Relaxed structures from a DFT study of Ruddlesden-Popper Sr2ZrO4; (001) film at 0% biaxial strain

They can include metastable forms, forms that only their symmetry keeps from distorting, and reference structures, such as a clean host or a free molecule. Many lattices were held, and may come from another functional. Learned potentials proposed many of the starting structures, and made any amorphous part.

A crystal, started in the Ruddlesden–Popper n = 1 structure (Sr2ZrO4), loosely relaxed in PBEsol while clamped as a (001) film:
{"group": "Pbca", "cell": {"a": 5.854, "b": 5.854, "c": 12.532}, "sites": [["O", "8c", 0.0678, 0.523, 0.8365], ["O", "8c", 0.218, 0.7176, 0.522], ["Sr", "8c", 0.0124, 0.5303, 0.3505], ["Zr", "4b", 0, 0, 0.5]]}

A crystal, started in the Ruddlesden–Popper n = 1 structure (Sr2ZrO4), relaxed in PBEsol while clamped as a (001) film:
{"group": "P4_2/ncm", "origin": 2, "cell": {"a": 5.854, "c": 12.416}, "sites": [["O", "4a", 0.25, 0.75, 0], ["O", "4e", 0.25, 0.25, 0.0309], ["O", "8i", 0.0522, 0.0522, 0.8351], ["Sr", "8i", 0.017, 0.017, 0.3519], ["Zr", "4d", 0, 0, 0]]}

A crystal, started in the Ruddlesden–Popper n = 1 structure (Sr2ZrO4), relaxed in r2SCAN+rVV10 while clamped as a (001) film:
{"group": "P4_2/ncm", "origin": 2, "cell": {"a": 5.855, "c": 12.509}, "sites": [["O", "4a", 0.25, 0.75, 0], ["O", "4e", 0.25, 0.25, 0.0293], ["O", "8i", 0.049, 0.049, 0.8353], ["Sr", "8i", 0.0151, 0.0151, 0.3518], ["Zr", "4d", 0, 0, 0]]}

A crystal, started in the Ruddlesden–Popper n = 1 structure (Sr2ZrO4), relaxed in LDA while clamped as a (001) film:
{"group": "P4_2/ncm", "origin": 2, "cell": {"a": 5.807, "c": 12.28}, "sites": [["O", "4a", 0.25, 0.75, 0], ["O", "4e", 0.25, 0.25, 0.0319], ["O", "8i", 0.0538, 0.0538, 0.8346], ["Sr", "8i", 0.0169, 0.0169, 0.3521], ["Zr", "4d", 0, 0, 0]]}
